Relaxed structures from a DFT study of CH adsorbed on Rh(111) precovered with 6.0 CO per nm²

They can include metastable forms and reference structures, such as a clean host or a free molecule. Learned potentials proposed many of the starting structures, and made any amorphous part.

A slab (C7HO6Rh64), relaxed in rev-vdW-DF2 with the first 32 atoms held:
78
Lattice="10.7803 0 0 -5.3901 9.336 0 0 0 22.5" pbc="T T F"
Rh 0 1.556 6
Rh 2.695 1.556 6
Rh 5.39 1.556 6
Rh 8.085 1.556 6
Rh -1.347 3.89 6
Rh 1.347 3.89 6
Rh 4.043 3.89 6
Rh 6.738 3.89 6
Rh -2.695 6.224 6
Rh 0 6.224 6
Rh 2.695 6.224 6
Rh 5.39 6.224 6
Rh -4.043 8.558 6
Rh -1.348 8.558 6
Rh 1.348 8.558 6
Rh 4.043 8.558 6
Rh 1.347 0.778 8.2
Rh 4.043 0.778 8.2
Rh 6.738 0.778 8.2
Rh 9.433 0.778 8.2
Rh 0 3.112 8.2
Rh 2.695 3.112 8.2
Rh 5.39 3.112 8.2
Rh 8.085 3.112 8.2
Rh -1.347 5.446 8.2
Rh 1.347 5.446 8.2
Rh 4.043 5.446 8.2
Rh 6.738 5.446 8.2
Rh -2.695 7.78 8.2
Rh 0 7.78 8.2
Rh 2.695 7.78 8.2
Rh 5.39 7.78 8.2
Rh 1.341 7.009 10.349
Rh 2.698 0.003 10.359
Rh 10.779 0 10.365
Rh 1.34 2.339 10.364
Rh 4.039 2.334 10.376
Rh 6.736 2.335 10.366
Rh 9.429 2.338 10.377
Rh -2.69 4.666 10.37
Rh -0.002 4.664 10.368
Rh 2.692 4.662 10.351
Rh 5.39 4.659 10.352
Rh -4.048 7.011 10.367
Rh -1.352 7.013 10.373
Rh 4.037 7.015 10.362
Rh -0.006 9.331 10.363
Rh 2.698 9.333 10.375
Rh 4.033 3.956 12.522
Rh -1.358 3.938 12.583
Rh 1.365 3.866 12.579
Rh 6.704 3.874 12.58
Rh 2.715 6.201 12.603
Rh 5.372 6.209 12.585
Rh -4.048 8.533 12.588
Rh 1.338 8.543 12.606
Rh -1.368 8.615 12.565
Rh 4.044 8.584 12.578
Rh -0.011 1.561 12.661
Rh 2.689 1.559 12.679
Rh 5.383 1.553 12.671
Rh 8.079 1.557 12.666
Rh -2.701 6.224 12.673
Rh -0.017 6.214 12.652
C 1.389 7.004 13.812
C 6.698 7.015 14.018
C 4.03 0.755 14.085
C 9.438 0.756 14.074
C 1.345 2.363 14.06
C 6.735 2.375 14.056
C -1.341 5.449 14.086
H 1.43 7.03 14.915
O 9.432 0.63 15.245
O 1.332 2.502 15.232
O 6.739 2.501 15.23
O 6.594 7.071 15.194
O 4.036 0.625 15.256
O -1.33 5.341 15.26

A slab (C7HO6Rh64), relaxed in rev-vdW-DF2 with the first 32 atoms held:
78
Lattice="10.7803 0 0 -5.3901 9.336 0 0 0 22.5" pbc="T T F"
Rh 0 1.556 6
Rh 2.695 1.556 6
Rh 5.39 1.556 6
Rh 8.085 1.556 6
Rh -1.347 3.89 6
Rh 1.347 3.89 6
Rh 4.043 3.89 6
Rh 6.738 3.89 6
Rh -2.695 6.224 6
Rh 0 6.224 6
Rh 2.695 6.224 6
Rh 5.39 6.224 6
Rh -4.043 8.558 6
Rh -1.348 8.558 6
Rh 1.348 8.558 6
Rh 4.043 8.558 6
Rh 1.347 0.778 8.2
Rh 4.043 0.778 8.2
Rh 6.738 0.778 8.2
Rh 9.433 0.778 8.2
Rh 0 3.112 8.2
Rh 2.695 3.112 8.2
Rh 5.39 3.112 8.2
Rh 8.085 3.112 8.2
Rh -1.347 5.446 8.2
Rh 1.347 5.446 8.2
Rh 4.043 5.446 8.2
Rh 6.738 5.446 8.2
Rh -2.695 7.78 8.2
Rh 0 7.78 8.2
Rh 2.695 7.78 8.2
Rh 5.39 7.78 8.2
Rh 0.001 0.004 10.365
Rh 2.691 0.023 10.385
Rh 5.381 0.004 10.369
Rh 8.078 0.015 10.355
Rh -1.347 2.339 10.367
Rh 1.34 2.334 10.365
Rh 4.039 2.331 10.362
Rh 6.737 2.341 10.369
Rh -2.701 4.694 10.399
Rh -0.006 4.667 10.35
Rh 2.69 4.673 10.361
Rh 5.384 4.668 10.368
Rh -4.041 7.004 10.363
Rh -1.352 6.998 10.366
Rh 1.345 6.993 10.358
Rh 4.046 6.998 10.351
Rh 2.693 6.267 12.511
Rh -0.006 1.537 12.586
Rh 5.38 1.544 12.588
Rh 8.077 1.585 12.58
Rh 1.358 3.886 12.617
Rh 4.027 3.893 12.591
Rh 0.007 6.225 12.604
Rh 5.361 6.219 12.586
Rh -1.352 8.547 12.593
Rh 1.367 8.538 12.59
Rh 4.002 8.546 12.584
Rh -4.056 8.556 12.596
Rh 2.689 1.593 12.682
Rh -1.367 3.879 12.655
Rh 6.728 3.886 12.674
Rh -2.717 6.29 12.677
C 0.031 4.68 13.817
C 5.332 4.674 14.014
C 0.037 9.329 13.959
C 5.337 9.312 13.96
C 8.076 3.075 14.078
C 2.676 1.852 14.516
C -2.706 6.617 14.499
H 0.062 4.704 14.92
O 0.017 9.321 15.146
O 5.346 9.32 15.147
O 5.247 4.743 15.193
O 8.092 2.984 15.255
O -2.691 6.77 15.64
O 2.672 1.993 15.658

A slab (C7HO6Rh64), relaxed in rev-vdW-DF2 with the first 32 atoms held:
78
Lattice="10.7803 0 0 -5.3901 9.336 0 0 0 22.5" pbc="T T F"
Rh 0 1.556 6
Rh 2.695 1.556 6
Rh 5.39 1.556 6
Rh 8.085 1.556 6
Rh -1.347 3.89 6
Rh 1.347 3.89 6
Rh 4.043 3.89 6
Rh 6.738 3.89 6
Rh -2.695 6.224 6
Rh 0 6.224 6
Rh 2.695 6.224 6
Rh 5.39 6.224 6
Rh -4.043 8.558 6
Rh -1.348 8.558 6
Rh 1.348 8.558 6
Rh 4.043 8.558 6
Rh 1.347 0.778 8.2
Rh 4.043 0.778 8.2
Rh 6.738 0.778 8.2
Rh 9.433 0.778 8.2
Rh 0 3.112 8.2
Rh 2.695 3.112 8.2
Rh 5.39 3.112 8.2
Rh 8.085 3.112 8.2
Rh -1.347 5.446 8.2
Rh 1.347 5.446 8.2
Rh 4.043 5.446 8.2
Rh 6.738 5.446 8.2
Rh -2.695 7.78 8.2
Rh 0 7.78 8.2
Rh 2.695 7.78 8.2
Rh 5.39 7.78 8.2
Rh 2.696 0.001 10.348
Rh 1.342 2.341 10.366
Rh 6.732 2.34 10.365
Rh 9.426 2.341 10.372
Rh 4.04 2.36 10.393
Rh -2.693 4.669 10.367
Rh 0 4.668 10.367
Rh 2.688 4.665 10.368
Rh 5.391 4.663 10.365
Rh -1.353 7.01 10.37
Rh 1.351 7 10.352
Rh 4.039 7.008 10.361
Rh 6.725 7.003 10.37
Rh -0.004 9.33 10.353
Rh 2.698 9.331 10.375
Rh 5.386 9.334 10.366
Rh -1.371 8.63 12.512
Rh 2.692 1.532 12.591
Rh 5.381 1.528 12.595
Rh -1.359 3.942 12.573
Rh 1.341 3.862 12.585
Rh 6.727 3.871 12.586
Rh 2.699 6.223 12.61
Rh 5.378 6.228 12.584
Rh -4.021 8.54 12.593
Rh 1.309 8.551 12.609
Rh 4.044 8.579 12.578
Rh -0.018 1.549 12.657
Rh 8.083 1.548 12.666
Rh 4.038 3.924 12.681
Rh -2.698 6.225 12.688
Rh -0.023 6.22 12.663
C 1.373 7.017 13.825
C 1.331 2.316 14.007
C 6.741 2.333 14.013
C 6.709 7.019 14.025
C 9.434 0.743 14.074
C -1.337 5.441 14.092
C 4.023 4.229 14.51
H 1.42 7.043 14.927
O 9.428 0.618 15.246
O 1.43 2.377 15.184
O 6.636 2.388 15.19
O 6.588 7.066 15.2
O -1.319 5.321 15.265
O 4.021 4.398 15.647

A slab (C7HO6Rh64), relaxed in rev-vdW-DF2 with the first 32 atoms held:
78
Lattice="10.7803 0 0 -5.3901 9.336 0 0 0 22.5" pbc="T T F"
Rh 0 1.556 6
Rh 2.695 1.556 6
Rh 5.39 1.556 6
Rh 8.085 1.556 6
Rh -1.347 3.89 6
Rh 1.347 3.89 6
Rh 4.043 3.89 6
Rh 6.738 3.89 6
Rh -2.695 6.224 6
Rh 0 6.224 6
Rh 2.695 6.224 6
Rh 5.39 6.224 6
Rh -4.043 8.558 6
Rh -1.348 8.558 6
Rh 1.348 8.558 6
Rh 4.043 8.558 6
Rh 1.347 0.778 8.2
Rh 4.043 0.778 8.2
Rh 6.738 0.778 8.2
Rh 9.433 0.778 8.2
Rh 0 3.112 8.2
Rh 2.695 3.112 8.2
Rh 5.39 3.112 8.2
Rh 8.085 3.112 8.2
Rh -1.347 5.446 8.2
Rh 1.347 5.446 8.2
Rh 4.043 5.446 8.2
Rh 6.738 5.446 8.2
Rh -2.695 7.78 8.2
Rh 0 7.78 8.2
Rh 2.695 7.78 8.2
Rh 5.39 7.78 8.2
Rh 4.037 7.002 10.349
Rh 2.697 0.003 10.363
Rh 5.386 0.001 10.364
Rh 8.087 0 10.37
Rh 1.347 2.345 10.36
Rh 4.038 2.334 10.376
Rh 6.727 2.344 10.359
Rh 9.43 2.335 10.374
Rh -2.691 4.667 10.368
Rh -0.005 4.666 10.367
Rh 2.695 4.66 10.355
Rh 5.39 4.66 10.356
Rh -4.049 7.012 10.364
Rh -1.354 7.01 10.373
Rh 1.342 7.011 10.367
Rh 5.386 9.335 10.369
Rh 4.03 3.956 12.52
Rh -1.36 3.942 12.574
Rh 1.358 3.861 12.582
Rh 6.707 3.865 12.581
Rh 2.708 6.218 12.58
Rh 5.362 6.22 12.584
Rh -4.036 8.527 12.591
Rh 1.328 8.528 12.588
Rh -1.359 8.61 12.565
Rh 4.038 8.591 12.625
Rh -0.02 1.556 12.672
Rh 2.682 1.556 12.68
Rh 5.385 1.556 12.672
Rh 8.087 1.559 12.678
Rh -2.702 6.22 12.667
Rh -0.008 6.216 12.66
C 9.421 0.75 13.902
C 1.363 7.007 14.006
C 6.709 7.009 14.014
C 4.041 0.757 14.087
C 1.34 2.356 14.069
C 6.727 2.36 14.068
C -1.35 5.434 14.079
H 9.423 0.71 15.003
O 1.323 2.48 15.243
O 6.739 2.483 15.242
O 1.469 7.06 15.182
O 6.601 7.06 15.19
O 4.039 0.624 15.257
O -1.352 5.313 15.251
